Relaxed structures from a DFT study of the bcc Mo(110) / 7.1 N atoms per nm² / bcc W(110) junction

They can include metastable forms and reference structures, such as a clean host or a free molecule. Learned potentials proposed many of the starting structures, and made any amorphous part.

The stack (Mo39N4W40), relaxed in r2SCAN under constraints:
83
Lattice="7.7401 0 0 2.58 7.2974 0 0 0 34" pbc="T T F"
Mo 3.87 0 6.5
Mo 1.29 0.912 6.5
Mo 6.45 1.824 6.5
Mo 3.87 2.737 6.5
Mo 1.29 3.649 6.5
Mo 6.45 4.561 6.5
Mo 3.87 5.473 6.5
Mo 9.03 6.385 6.5
Mo 0 0 8.722
Mo 5.16 0.912 8.722
Mo 2.58 1.824 8.722
Mo 7.74 2.737 8.722
Mo 5.16 3.649 8.722
Mo 2.58 4.561 8.722
Mo 7.74 5.473 8.722
Mo 5.16 6.385 8.722
Mo 1.279 0.918 10.922
Mo 3.868 2.749 10.921
Mo 1.294 3.643 10.91
Mo 6.429 1.844 10.969
Mo 6.44 4.576 10.96
Mo 3.86 5.501 10.967
Mo 9.019 6.401 10.958
Mo 6.459 7.284 10.95
Mo 2.593 1.805 13.088
Mo 7.76 5.444 13.144
Mo 7.683 0.032 13.192
Mo 7.793 2.748 13.153
Mo 5.149 3.713 13.192
Mo 2.556 4.513 13.155
Mo 5.041 1.002 13.258
Mo 5.115 6.531 13.262
N 6.78 3.928 14.406
N 9.519 5.862 14.407
N 1.709 3.057 14.457
N 6.884 6.684 14.487
Mo 0.982 1.497 15.629
Mo 3.42 3.222 15.634
Mo 6.082 2.404 15.671
Mo 3.449 6.014 15.669
Mo 3.428 0.627 15.823
Mo 6.035 5.188 15.782
Mo 8.579 6.988 15.778
W 7.333 0.591 17.914
W 2.143 2.445 17.944
W 7.331 3.321 17.919
W 4.741 4.23 17.913
W 2.167 5.146 17.919
W 4.739 1.52 17.961
W 7.328 6.057 17.952
W 4.728 6.988 17.962
W 3.444 0.604 20.186
W 0.866 1.511 20.184
W 6.038 2.428 20.17
W 3.448 3.337 20.183
W 8.606 4.25 20.177
W 6.022 5.162 20.182
W 3.44 6.064 20.17
W 8.608 6.991 20.183
W 7.315 0.601 22.421
W 4.736 1.515 22.425
W 2.155 2.427 22.425
W 7.317 3.339 22.421
W 4.737 4.25 22.421
W 2.154 5.162 22.421
W 7.316 6.075 22.426
W 4.735 6.986 22.425
W 3.446 0.601 24.673
W 0.866 1.513 24.673
W 6.026 2.425 24.673
W 3.446 3.337 24.673
W 8.606 4.25 24.673
W 6.026 5.162 24.673
W 3.446 6.074 24.673
W 8.606 6.986 24.673
W 7.316 0.601 26.919
W 4.736 1.513 26.919
W 2.156 2.425 26.919
W 7.316 3.337 26.919
W 4.736 4.25 26.919
W 2.156 5.162 26.919
W 7.316 6.074 26.919
W 4.736 6.986 26.919

One of the parted halves (Mo32N2), relaxed in r2SCAN with the first 16 atoms held:
34
Lattice="7.7401 0 0 2.58 7.2974 0 0 0 34" pbc="T T F"
Mo 3.87 0 6.5
Mo 1.29 0.912 6.5
Mo 6.45 1.824 6.5
Mo 3.87 2.737 6.5
Mo 1.29 3.649 6.5
Mo 6.45 4.561 6.5
Mo 3.87 5.473 6.5
Mo 9.03 6.385 6.5
Mo 0 0 8.722
Mo 5.16 0.912 8.722
Mo 2.58 1.824 8.722
Mo 7.74 2.737 8.722
Mo 5.16 3.649 8.722
Mo 2.58 4.561 8.722
Mo 7.74 5.473 8.722
Mo 5.16 6.385 8.722
Mo 1.287 0.913 10.913
Mo 3.902 2.754 10.897
Mo 9 6.357 10.896
Mo 3.861 0.013 10.999
Mo 6.448 1.807 10.972
Mo 1.31 3.646 10.969
Mo 6.454 4.551 10.966
Mo 3.866 5.486 10.996
Mo 5.139 0.922 13.068
Mo 2.76 1.966 13.129
Mo 7.883 2.539 13.1
Mo 2.578 4.584 13.072
Mo 10.128 7.172 13.127
Mo 5.231 3.715 13.153
Mo 7.655 5.421 13.153
Mo 4.997 6.615 13.296
N 1.278 0.929 14.017
N 6.019 5.169 14.192

One of the parted halves (Mo8N2W40), relaxed in r2SCAN with the first 16 atoms held:
50
Lattice="7.7401 0 0 2.58 7.2974 0 0 0 34" pbc="T T F"
W 1.707 0.306 24.741
W 6.867 1.219 24.741
W 4.287 2.131 24.741
W 1.707 3.043 24.741
W 6.867 3.955 24.741
W 4.287 4.867 24.741
W 9.447 5.779 24.741
W 6.867 6.692 24.741
W 5.577 0.306 26.987
W 2.997 1.219 26.987
W 8.157 2.131 26.987
W 5.577 3.043 26.987
W 2.997 3.955 26.987
W 8.157 4.867 26.987
W 5.577 5.779 26.987
W 2.997 6.692 26.987
N 3.42 3.356 14.73
N 5.581 0.303 14.856
Mo 4.441 1.914 15.634
Mo 7.032 1.313 15.813
Mo 1.788 3.086 15.784
Mo 4.224 4.802 15.784
Mo 9.316 5.961 15.825
Mo 6.723 6.57 15.812
Mo 1.732 0.292 15.863
Mo 6.87 3.927 15.862
W 5.576 0.309 18.019
W 3.007 1.205 17.953
W 8.185 2.153 18.048
W 5.584 3.028 17.955
W 2.993 3.962 17.977
W 8.143 4.87 17.98
W 5.55 5.761 18.048
W 2.999 6.706 17.977
W 6.87 1.217 20.242
W 4.285 2.133 20.236
W 9.45 5.776 20.243
W 6.867 6.689 20.242
W 1.71 0.308 20.257
W 1.708 3.042 20.25
W 6.865 3.953 20.257
W 4.287 4.867 20.25
W 5.577 0.306 22.494
W 3 1.218 22.486
W 8.159 2.131 22.493
W 5.576 3.04 22.486
W 2.997 3.955 22.495
W 8.157 4.868 22.487
W 5.577 5.778 22.493
W 2.997 6.693 22.487

One of the parted halves (Mo32N3), relaxed in r2SCAN with the first 16 atoms held:
35
Lattice="7.7401 0 0 2.58 7.2974 0 0 0 34" pbc="T T F"
Mo 3.87 0 6.5
Mo 1.29 0.912 6.5
Mo 6.45 1.824 6.5
Mo 3.87 2.737 6.5
Mo 1.29 3.649 6.5
Mo 6.45 4.561 6.5
Mo 3.87 5.473 6.5
Mo 9.03 6.385 6.5
Mo 0 0 8.722
Mo 5.16 0.912 8.722
Mo 2.58 1.824 8.722
Mo 7.74 2.737 8.722
Mo 5.16 3.649 8.722
Mo 2.58 4.561 8.722
Mo 7.74 5.473 8.722
Mo 5.16 6.385 8.722
Mo 1.251 0.898 10.879
Mo 3.872 2.722 10.887
Mo 6.477 4.587 10.934
Mo 6.441 1.845 10.977
Mo 1.3 3.644 11.006
Mo 3.875 5.446 10.994
Mo 9.046 6.391 10.951
Mo 6.452 7.289 10.968
Mo 5.037 1.093 13.08
Mo 2.42 1.694 13.098
Mo 7.806 2.647 13.07
Mo 5.116 6.437 13.072
Mo 10.25 7.251 13.133
Mo 5.414 3.807 13.238
Mo 2.749 4.324 13.247
Mo 7.843 5.519 13.311
N 3.909 2.717 13.96
N 9.551 5.759 14.208
N 6.221 5.255 14.298

One of the parted halves (Mo8NW40), relaxed in r2SCAN with the first 16 atoms held:
49
Lattice="7.7401 0 0 2.58 7.2974 0 0 0 34" pbc="T T F"
W 1.707 0.306 24.741
W 6.867 1.219 24.741
W 4.287 2.131 24.741
W 1.707 3.043 24.741
W 6.867 3.955 24.741
W 4.287 4.867 24.741
W 9.447 5.779 24.741
W 6.867 6.692 24.741
W 5.577 0.306 26.987
W 2.997 1.219 26.987
W 8.157 2.131 26.987
W 5.577 3.043 26.987
W 2.997 3.955 26.987
W 8.157 4.867 26.987
W 5.577 5.779 26.987
W 2.997 6.692 26.987
N 3.33 3.481 14.703
Mo 6.878 1.236 15.846
Mo 4.341 2.064 15.792
Mo 1.745 3.07 15.784
Mo 4.245 4.84 15.783
Mo 6.84 6.686 15.843
Mo 1.714 0.301 15.86
Mo 6.87 3.954 15.862
Mo 9.383 5.872 15.857
W 5.574 0.311 17.999
W 2.986 1.221 17.98
W 8.142 2.129 18.018
W 5.578 3.054 17.981
W 2.995 3.96 17.988
W 8.153 4.864 17.982
W 5.585 5.793 18.018
W 3.002 6.694 17.982
W 6.869 1.219 20.243
W 4.286 2.133 20.245
W 1.702 3.043 20.248
W 4.288 4.872 20.248
W 9.448 5.779 20.247
W 6.866 6.69 20.242
W 1.707 0.308 20.254
W 6.866 3.957 20.254
W 5.577 0.307 22.497
W 2.998 1.219 22.489
W 8.157 2.131 22.493
W 5.576 3.042 22.488
W 2.997 3.956 22.493
W 8.156 4.868 22.491
W 5.577 5.78 22.492
W 2.996 6.693 22.491

One of the parted halves (Mo32N), relaxed in r2SCAN with the first 16 atoms held:
33
Lattice="7.7401 0 0 2.58 7.2974 0 0 0 34" pbc="T T F"
Mo 3.87 0 6.5
Mo 1.29 0.912 6.5
Mo 6.45 1.824 6.5
Mo 3.87 2.737 6.5
Mo 1.29 3.649 6.5
Mo 6.45 4.561 6.5
Mo 3.87 5.473 6.5
Mo 9.03 6.385 6.5
Mo 0 0 8.722
Mo 5.16 0.912 8.722
Mo 2.58 1.824 8.722
Mo 7.74 2.737 8.722
Mo 5.16 3.649 8.722
Mo 2.58 4.561 8.722
Mo 7.74 5.473 8.722
Mo 5.16 6.385 8.722
Mo 1.29 0.912 10.945
Mo 3.861 2.719 10.924
Mo 9.047 6.387 10.923
Mo 6.445 1.823 10.965
Mo 1.297 3.655 10.967
Mo 6.45 4.56 10.952
Mo 3.872 5.462 10.968
Mo 6.462 7.295 10.968
Mo 5.155 0.919 13.072
Mo 2.601 1.828 13.088
Mo 7.803 2.641 13.078
Mo 2.576 4.562 13.068
Mo 7.711 5.452 13.149
Mo 5.112 6.449 13.14
Mo 10.313 7.282 13.085
Mo 5.197 3.668 13.151
N 6.133 5.012 14.219

One of the parted halves (Mo8N3W40), relaxed in r2SCAN with the first 16 atoms held:
51
Lattice="7.7401 0 0 2.58 7.2974 0 0 0 34" pbc="T T F"
W 1.707 0.306 24.741
W 6.867 1.219 24.741
W 4.287 2.131 24.741
W 1.707 3.043 24.741
W 6.867 3.955 24.741
W 4.287 4.867 24.741
W 9.447 5.779 24.741
W 6.867 6.692 24.741
W 5.577 0.306 26.987
W 2.997 1.219 26.987
W 8.157 2.131 26.987
W 5.577 3.043 26.987
W 2.997 3.955 26.987
W 8.157 4.867 26.987
W 5.577 5.779 26.987
W 2.997 6.692 26.987
N 3.555 6.247 14.639
N 2.577 1.908 14.725
N 8.154 4.903 14.926
Mo 1.781 0.381 15.633
Mo 1.54 3.276 15.681
Mo 9.667 5.953 15.701
Mo 4.22 2.09 15.803
Mo 6.708 3.864 15.835
Mo 6.99 6.514 15.846
Mo 6.802 1.315 15.859
Mo 4.321 4.808 15.857
W 8.156 2.14 17.948
W 5.593 0.291 17.974
W 3.008 1.226 17.995
W 2.975 3.969 17.956
W 8.144 4.866 18.045
W 5.574 5.783 17.98
W 3.023 6.705 18.011
W 5.551 3.017 18.063
W 1.708 0.309 20.248
W 4.282 2.126 20.248
W 1.709 3.04 20.241
W 6.868 3.954 20.242
W 9.445 5.781 20.244
W 6.865 6.697 20.249
W 6.875 1.215 20.25
W 4.284 4.867 20.251
W 5.577 0.306 22.487
W 2.996 1.218 22.492
W 8.157 2.132 22.487
W 5.576 3.042 22.495
W 2.995 3.955 22.485
W 8.158 4.868 22.493
W 5.577 5.778 22.487
W 2.998 6.692 22.49

One of the parted halves (Mo32N2), relaxed in r2SCAN with the first 16 atoms held:
34
Lattice="7.7401 0 0 2.58 7.2974 0 0 0 34" pbc="T T F"
Mo 3.87 0 6.5
Mo 1.29 0.912 6.5
Mo 6.45 1.824 6.5
Mo 3.87 2.737 6.5
Mo 1.29 3.649 6.5
Mo 6.45 4.561 6.5
Mo 3.87 5.473 6.5
Mo 9.03 6.385 6.5
Mo 0 0 8.722
Mo 5.16 0.912 8.722
Mo 2.58 1.824 8.722
Mo 7.74 2.737 8.722
Mo 5.16 3.649 8.722
Mo 2.58 4.561 8.722
Mo 7.74 5.473 8.722
Mo 5.16 6.385 8.722
Mo 3.839 2.719 10.896
Mo 6.453 4.562 10.914
Mo 9.06 6.414 10.895
Mo 1.286 0.923 10.966
Mo 6.43 1.828 10.97
Mo 9.033 3.666 10.972
Mo 3.879 5.461 10.999
Mo 6.455 7.285 10.995
Mo 5.162 0.889 13.071
Mo 7.598 2.934 13.1
Mo 4.98 3.507 13.13
Mo 2.601 4.55 13.068
Mo 7.931 5.597 13.126
Mo 0.085 0.052 13.154
Mo 2.508 1.758 13.153
Mo 5.323 6.156 13.297
N 6.462 4.545 14.019
N 1.72 0.303 14.194

One of the parted halves (Mo8N2W40), relaxed in r2SCAN with the first 16 atoms held:
50
Lattice="7.7401 0 0 2.58 7.2974 0 0 0 34" pbc="T T F"
W 1.707 0.306 24.741
W 6.867 1.219 24.741
W 4.287 2.131 24.741
W 1.707 3.043 24.741
W 6.867 3.955 24.741
W 4.287 4.867 24.741
W 9.447 5.779 24.741
W 6.867 6.692 24.741
W 5.577 0.306 26.987
W 2.997 1.219 26.987
W 8.157 2.131 26.987
W 5.577 3.043 26.987
W 2.997 3.955 26.987
W 8.157 4.867 26.987
W 5.577 5.779 26.987
W 2.997 6.692 26.987
N 8.576 4.272 14.73
N 2.999 1.216 14.856
Mo 1.857 2.829 15.633
Mo 1.559 0.188 15.812
Mo 4.447 2.228 15.813
Mo 6.944 4.002 15.784
Mo 9.38 5.718 15.784
Mo 6.732 6.874 15.825
Mo 6.888 1.209 15.862
Mo 4.285 4.843 15.861
W 5.574 0.325 17.977
W 2.991 1.225 18.019
W 8.162 2.122 17.953
W 5.6 3.07 18.048
W 2.999 3.945 17.954
W 8.148 4.879 17.977
W 5.558 5.786 17.98
W 2.965 6.678 18.047
W 1.703 0.307 20.242
W 4.286 2.133 20.242
W 1.701 3.049 20.235
W 6.864 3.957 20.25
W 9.444 5.783 20.25
W 6.867 6.692 20.243
W 6.866 1.224 20.257
W 4.281 4.869 20.256
W 5.575 0.309 22.487
W 2.995 1.22 22.494
W 8.158 2.132 22.486
W 5.576 3.045 22.493
W 2.994 3.954 22.486
W 8.155 4.869 22.495
W 5.575 5.782 22.487
W 2.994 6.692 22.493

One of the parted halves (Mo32N3), relaxed in r2SCAN with the first 16 atoms held:
35
Lattice="7.7401 0 0 2.58 7.2974 0 0 0 34" pbc="T T F"
Mo 3.87 0 6.5
Mo 1.29 0.912 6.5
Mo 6.45 1.824 6.5
Mo 3.87 2.737 6.5
Mo 1.29 3.649 6.5
Mo 6.45 4.561 6.5
Mo 3.87 5.473 6.5
Mo 9.03 6.385 6.5
Mo 0 0 8.722
Mo 5.16 0.912 8.722
Mo 2.58 1.824 8.722
Mo 7.74 2.737 8.722
Mo 5.16 3.649 8.722
Mo 2.58 4.561 8.722
Mo 7.74 5.473 8.722
Mo 5.16 6.385 8.722
Mo 3.831 2.722 10.879
Mo 6.451 4.546 10.887
Mo 9.056 6.411 10.934
Mo 1.305 0.918 10.951
Mo 6.452 1.817 10.968
Mo 9.021 3.67 10.977
Mo 3.88 5.469 11.005
Mo 6.455 7.27 10.994
Mo 5.115 0.965 13.072
Mo 2.51 1.778 13.132
Mo 7.617 2.918 13.08
Mo 5 3.519 13.098
Mo 2.646 4.472 13.07
Mo 7.994 5.632 13.24
Mo 5.328 6.15 13.247
Mo 0.102 0.047 13.311
N 6.488 4.542 13.96
N 1.81 0.287 14.208
N 8.799 7.082 14.298

One of the parted halves (Mo8NW40), relaxed in r2SCAN with the first 16 atoms held:
49
Lattice="7.7401 0 0 2.58 7.2974 0 0 0 34" pbc="T T F"
W 1.707 0.306 24.741
W 6.867 1.219 24.741
W 4.287 2.131 24.741
W 1.707 3.043 24.741
W 6.867 3.955 24.741
W 4.287 4.867 24.741
W 9.447 5.779 24.741
W 6.867 6.692 24.741
W 5.577 0.306 26.987
W 2.997 1.219 26.987
W 8.157 2.131 26.987
W 5.577 3.043 26.987
W 2.997 3.955 26.987
W 8.157 4.867 26.987
W 5.577 5.779 26.987
W 2.997 6.692 26.987
N 5.908 5.308 14.703
Mo 6.842 1.212 15.845
Mo 1.719 3.057 15.849
Mo 6.92 3.89 15.792
Mo 4.325 4.891 15.785
Mo 6.827 6.664 15.783
Mo 1.644 0.397 15.855
Mo 4.294 2.126 15.86
Mo 9.449 5.779 15.862
W 5.585 0.319 18.019
W 3.003 1.22 17.983
W 8.154 2.135 17.999
W 5.567 3.045 17.98
W 2.983 3.952 18.019
W 8.158 4.878 17.981
W 5.576 5.783 17.989
W 2.993 6.688 17.983
W 1.709 0.305 20.247
W 6.867 1.216 20.243
W 1.709 3.042 20.243
W 6.866 3.957 20.246
W 4.283 4.867 20.249
W 6.869 6.696 20.249
W 4.287 2.132 20.254
W 9.447 5.781 20.254
W 5.577 0.307 22.492
W 2.996 1.22 22.491
W 8.157 2.131 22.497
W 5.578 3.043 22.489
W 2.997 3.956 22.493
W 8.156 4.866 22.489
W 5.577 5.78 22.493
W 2.996 6.692 22.491

One of the parted halves (Mo32N), relaxed in r2SCAN with the first 16 atoms held:
33
Lattice="7.7401 0 0 2.58 7.2974 0 0 0 34" pbc="T T F"
Mo 3.87 0 6.5
Mo 1.29 0.912 6.5
Mo 6.45 1.824 6.5
Mo 3.87 2.737 6.5
Mo 1.29 3.649 6.5
Mo 6.45 4.561 6.5
Mo 3.87 5.473 6.5
Mo 9.03 6.385 6.5
Mo 0 0 8.722
Mo 5.16 0.912 8.722
Mo 2.58 1.824 8.722
Mo 7.74 2.737 8.722
Mo 5.16 3.649 8.722
Mo 2.58 4.561 8.722
Mo 7.74 5.473 8.722
Mo 5.16 6.385 8.722
Mo 3.871 0 10.945
Mo 6.433 1.823 10.923
Mo 3.879 5.491 10.924
Mo 1.279 0.915 10.968
Mo 3.868 2.748 10.967
Mo 1.291 3.65 10.951
Mo 6.444 4.555 10.967
Mo 9.035 6.387 10.966
Mo 5.168 0.928 13.084
Mo 2.629 1.761 13.14
Mo 7.77 2.758 13.148
Mo 5.164 3.649 13.069
Mo 7.678 5.569 13.08
Mo 5.14 6.382 13.087
Mo 2.585 7.293 13.072
Mo 2.545 4.542 13.15
N 1.607 3.199 14.218

One of the parted halves (Mo8N3W40), relaxed in r2SCAN with the first 16 atoms held:
51
Lattice="7.7401 0 0 2.58 7.2974 0 0 0 34" pbc="T T F"
W 1.707 0.306 24.741
W 6.867 1.219 24.741
W 4.287 2.131 24.741
W 1.707 3.043 24.741
W 6.867 3.955 24.741
W 4.287 4.867 24.741
W 9.447 5.779 24.741
W 6.867 6.692 24.741
W 5.577 0.306 26.987
W 2.997 1.219 26.987
W 8.157 2.131 26.987
W 5.577 3.043 26.987
W 2.997 3.955 26.987
W 8.157 4.867 26.987
W 5.577 5.779 26.987
W 2.997 6.692 26.987
N 2.442 1.66 14.638
N 3.419 5.998 14.725
N 5.582 3.003 14.925
Mo 1.636 0.228 15.632
Mo 4.07 1.953 15.7
Mo 4.455 4.63 15.681
Mo 6.746 1.392 15.846
Mo 7.028 4.042 15.835
Mo 9.516 5.817 15.803
Mo 1.675 3.099 15.857
Mo 6.934 6.592 15.859
W 5.58 5.767 17.948
W 5.564 0.318 17.974
W 2.973 1.201 18.011
W 8.162 2.124 17.98
W 5.592 3.04 18.044
W 3.021 3.937 17.956
W 2.988 6.68 17.994
W 8.186 4.889 18.063
W 1.708 0.301 20.248
W 6.871 1.21 20.248
W 4.291 2.126 20.244
W 6.868 3.953 20.242
W 4.286 4.867 20.241
W 9.454 5.782 20.248
W 6.861 6.692 20.25
W 1.712 3.041 20.251
W 5.578 0.305 22.487
W 2.997 1.217 22.49
W 8.158 2.13 22.487
W 5.577 3.041 22.493
W 3 3.954 22.485
W 8.159 4.867 22.495
W 5.578 5.776 22.487
W 2.999 6.691 22.492

One of the parted halves (Mo40N2), relaxed in r2SCAN with the first 16 atoms held:
42
Lattice="7.7401 0 0 2.58 7.2974 0 0 0 34" pbc="T T F"
Mo 3.87 0 6.5
Mo 1.29 0.912 6.5
Mo 6.45 1.824 6.5
Mo 3.87 2.737 6.5
Mo 1.29 3.649 6.5
Mo 6.45 4.561 6.5
Mo 3.87 5.473 6.5
Mo 9.03 6.385 6.5
Mo 0 0 8.722
Mo 5.16 0.912 8.722
Mo 2.58 1.824 8.722
Mo 7.74 2.737 8.722
Mo 5.16 3.649 8.722
Mo 2.58 4.561 8.722
Mo 7.74 5.473 8.722
Mo 5.16 6.385 8.722
Mo 6.451 1.826 10.929
Mo 6.452 4.56 10.938
Mo 3.867 5.472 10.93
Mo 9.031 6.386 10.938
Mo 1.29 0.911 10.951
Mo 3.872 2.737 10.951
Mo 9.025 3.654 10.957
Mo 6.453 7.29 10.95
Mo 2.579 1.828 13.144
Mo 5.19 3.675 13.116
Mo 10.288 7.279 13.117
Mo 5.161 0.929 13.197
Mo 7.749 2.724 13.228
Mo 2.586 4.547 13.225
Mo 7.734 5.485 13.199
Mo 5.143 6.389 13.194
Mo 3.731 0.189 15.313
Mo 1.112 0.766 15.347
Mo 6.475 1.821 15.286
Mo 4.066 2.856 15.346
Mo 3.862 5.447 15.288
Mo 6.537 4.614 15.379
Mo 8.96 6.316 15.376
Mo 1.455 3.414 15.524
N 2.593 1.805 16.235
N 8.174 4.859 16.417

One of the parted halves (N2W40), relaxed in r2SCAN with the first 16 atoms held:
42
Lattice="7.7401 0 0 2.58 7.2974 0 0 0 34" pbc="T T F"
W 1.707 0.306 24.741
W 6.867 1.219 24.741
W 4.287 2.131 24.741
W 1.707 3.043 24.741
W 6.867 3.955 24.741
W 4.287 4.867 24.741
W 9.447 5.779 24.741
W 6.867 6.692 24.741
W 5.577 0.306 26.987
W 2.997 1.219 26.987
W 8.157 2.131 26.987
W 5.577 3.043 26.987
W 2.997 3.955 26.987
W 8.157 4.867 26.987
W 5.577 5.779 26.987
W 2.997 6.692 26.987
N 4.682 1.574 16.925
N 9.434 5.798 17.045
W 5.694 0.141 17.883
W 3.057 1.246 18.005
W 5.536 2.993 18.005
W 8.04 4.763 18.041
W 3.132 6.768 18.043
W 8.161 2.112 18.098
W 2.895 4.097 18.058
W 5.594 5.77 18.1
W 6.873 1.202 20.208
W 4.287 2.131 20.218
W 1.699 3.048 20.229
W 4.287 4.877 20.227
W 6.881 6.681 20.205
W 1.732 0.325 20.296
W 6.843 3.938 20.294
W 9.446 5.782 20.26
W 5.576 0.309 22.484
W 2.999 1.218 22.494
W 8.155 2.128 22.504
W 5.576 3.042 22.494
W 3.002 3.949 22.488
W 8.158 4.863 22.488
W 5.581 5.78 22.506
W 3.001 6.69 22.488

One of the parted halves (Mo40N3), relaxed in r2SCAN with the first 16 atoms held:
43
Lattice="7.7401 0 0 2.58 7.2974 0 0 0 34" pbc="T T F"
Mo 3.87 0 6.5
Mo 1.29 0.912 6.5
Mo 6.45 1.824 6.5
Mo 3.87 2.737 6.5
Mo 1.29 3.649 6.5
Mo 6.45 4.561 6.5
Mo 3.87 5.473 6.5
Mo 9.03 6.385 6.5
Mo 0 0 8.722
Mo 5.16 0.912 8.722
Mo 2.58 1.824 8.722
Mo 7.74 2.737 8.722
Mo 5.16 3.649 8.722
Mo 2.58 4.561 8.722
Mo 7.74 5.473 8.722
Mo 5.16 6.385 8.722
Mo 6.447 1.837 10.934
Mo 3.869 2.733 10.947
Mo 9.026 3.654 10.948
Mo 6.458 4.56 10.942
Mo 3.87 5.471 10.937
Mo 9.024 6.383 10.943
Mo 6.459 7.29 10.941
Mo 1.29 0.913 10.954
Mo 2.582 1.812 13.115
Mo 10.286 7.287 13.1
Mo 5.154 0.935 13.209
Mo 7.752 2.733 13.237
Mo 5.187 3.673 13.157
Mo 2.587 4.532 13.223
Mo 7.76 5.483 13.18
Mo 5.17 6.379 13.197
Mo 3.749 0.161 15.293
Mo 1.123 0.777 15.325
Mo 6.522 1.743 15.29
Mo 3.819 5.523 15.286
Mo 8.97 6.332 15.362
Mo 4.134 2.897 15.466
Mo 1.47 3.408 15.478
Mo 6.558 4.617 15.543
N 2.631 1.792 16.168
N 8.27 4.839 16.435
N 4.934 4.348 16.52

One of the parted halves (NW40), relaxed in r2SCAN with the first 16 atoms held:
41
Lattice="7.7401 0 0 2.58 7.2974 0 0 0 34" pbc="T T F"
W 1.707 0.306 24.741
W 6.867 1.219 24.741
W 4.287 2.131 24.741
W 1.707 3.043 24.741
W 6.867 3.955 24.741
W 4.287 4.867 24.741
W 9.447 5.779 24.741
W 6.867 6.692 24.741
W 5.577 0.306 26.987
W 2.997 1.219 26.987
W 8.157 2.131 26.987
W 5.577 3.043 26.987
W 2.997 3.955 26.987
W 8.157 4.867 26.987
W 5.577 5.779 26.987
W 2.997 6.692 26.987
N 1.978 2.659 16.909
W 3.021 1.182 18.017
W 8.17 2.132 18.008
W 2.988 3.944 18.009
W 5.574 0.314 18.073
W 5.574 3.041 18.087
W 8.115 4.93 18.075
W 5.564 5.782 18.072
W 3.001 6.693 18.086
W 1.698 0.311 20.23
W 4.282 2.138 20.231
W 1.706 3.042 20.243
W 6.868 3.947 20.23
W 9.454 5.775 20.23
W 6.862 6.694 20.239
W 6.849 1.211 20.266
W 4.299 4.879 20.266
W 5.577 0.304 22.488
W 2.997 1.218 22.492
W 8.153 2.129 22.492
W 5.576 3.042 22.5
W 2.999 3.958 22.492
W 8.158 4.865 22.49
W 5.578 5.777 22.487
W 2.997 6.692 22.5

One of the parted halves (Mo40N4), relaxed in r2SCAN with the first 16 atoms held:
44
Lattice="7.7401 0 0 2.58 7.2974 0 0 0 34" pbc="T T F"
Mo 3.87 0 6.5
Mo 1.29 0.912 6.5
Mo 6.45 1.824 6.5
Mo 3.87 2.737 6.5
Mo 1.29 3.649 6.5
Mo 6.45 4.561 6.5
Mo 3.87 5.473 6.5
Mo 9.03 6.385 6.5
Mo 0 0 8.722
Mo 5.16 0.912 8.722
Mo 2.58 1.824 8.722
Mo 7.74 2.737 8.722
Mo 5.16 3.649 8.722
Mo 2.58 4.561 8.722
Mo 7.74 5.473 8.722
Mo 5.16 6.385 8.722
Mo 6.446 1.833 10.937
Mo 9.028 3.652 10.937
Mo 6.46 4.565 10.948
Mo 3.862 5.48 10.939
Mo 9.022 6.377 10.948
Mo 6.459 7.284 10.931
Mo 1.294 0.913 10.954
Mo 3.868 2.733 10.954
Mo 2.596 1.799 13.088
Mo 5.177 3.684 13.143
Mo 10.282 7.295 13.145
Mo 5.158 0.907 13.208
Mo 7.771 2.733 13.227
Mo 2.577 4.531 13.227
Mo 7.752 5.458 13.154
Mo 5.167 6.385 13.207
Mo 3.787 0.117 15.253
Mo 6.449 1.833 15.272
Mo 3.864 5.477 15.271
Mo 1.473 3.388 15.41
Mo 1.047 0.727 15.455
Mo 4.124 2.901 15.451
Mo 6.548 4.597 15.53
Mo 8.963 6.303 15.53
N 2.631 1.749 16.03
N 7.196 0.426 16.542
N 4.939 4.297 16.541
N 8.259 4.736 16.451

One of the parted halves (Mo40N2), relaxed in r2SCAN with the first 16 atoms held:
42
Lattice="7.7401 0 0 2.58 7.2974 0 0 0 34" pbc="T T F"
Mo 3.87 0 6.5
Mo 1.29 0.912 6.5
Mo 6.45 1.824 6.5
Mo 3.87 2.737 6.5
Mo 1.29 3.649 6.5
Mo 6.45 4.561 6.5
Mo 3.87 5.473 6.5
Mo 9.03 6.385 6.5
Mo 0 0 8.722
Mo 5.16 0.912 8.722
Mo 2.58 1.824 8.722
Mo 7.74 2.737 8.722
Mo 5.16 3.649 8.722
Mo 2.58 4.561 8.722
Mo 7.74 5.473 8.722
Mo 5.16 6.385 8.722
Mo 6.452 1.823 10.939
Mo 3.867 2.736 10.93
Mo 1.291 3.649 10.938
Mo 9.031 6.387 10.929
Mo 3.872 0 10.951
Mo 1.285 0.917 10.957
Mo 6.454 4.554 10.95
Mo 3.87 5.472 10.951
Mo 5.19 0.939 13.116
Mo 2.549 4.543 13.118
Mo 5.159 6.389 13.145
Mo 2.587 1.811 13.225
Mo 7.734 2.748 13.199
Mo 5.144 3.652 13.194
Mo 7.741 5.49 13.197
Mo 2.589 7.285 13.228
Mo 4.067 0.12 15.346
Mo 3.863 2.71 15.289
Mo 6.312 4.75 15.314
Mo 3.693 5.326 15.348
Mo 9.056 6.382 15.286
Mo 6.538 1.876 15.379
Mo 8.962 3.579 15.377
Mo 1.456 0.678 15.524
N 5.174 6.366 16.236
N 8.176 2.122 16.417

One of the parted halves (N2W40), relaxed in r2SCAN with the first 16 atoms held:
42
Lattice="7.7401 0 0 2.58 7.2974 0 0 0 34" pbc="T T F"
W 1.707 0.306 24.741
W 6.867 1.219 24.741
W 4.287 2.131 24.741
W 1.707 3.043 24.741
W 6.867 3.955 24.741
W 4.287 4.867 24.741
W 9.447 5.779 24.741
W 6.867 6.692 24.741
W 5.577 0.306 26.987
W 2.997 1.219 26.987
W 8.157 2.131 26.987
W 5.577 3.043 26.987
W 2.997 3.955 26.987
W 8.157 4.867 26.987
W 5.577 5.779 26.987
W 2.997 6.692 26.987
N 7.257 6.139 16.925
N 1.689 3.068 17.047
W 8.269 4.706 17.883
W 5.529 0.261 18.005
W 8.033 2.031 18.04
W 3.129 4.039 18.042
W 5.633 5.813 18.004
W 2.889 1.368 18.059
W 5.589 3.039 18.1
W 2.996 6.678 18.098
W 1.694 0.316 20.229
W 4.283 2.145 20.227
W 6.877 3.948 20.205
W 9.449 5.768 20.208
W 6.863 6.696 20.218
W 6.838 1.205 20.294
W 1.701 3.05 20.26
W 4.308 4.89 20.296
W 5.574 0.308 22.495
W 3 1.215 22.488
W 8.155 2.129 22.488
W 5.579 3.045 22.506
W 2.999 3.956 22.488
W 8.154 4.872 22.484
W 5.577 5.781 22.494
W 2.993 6.691 22.504
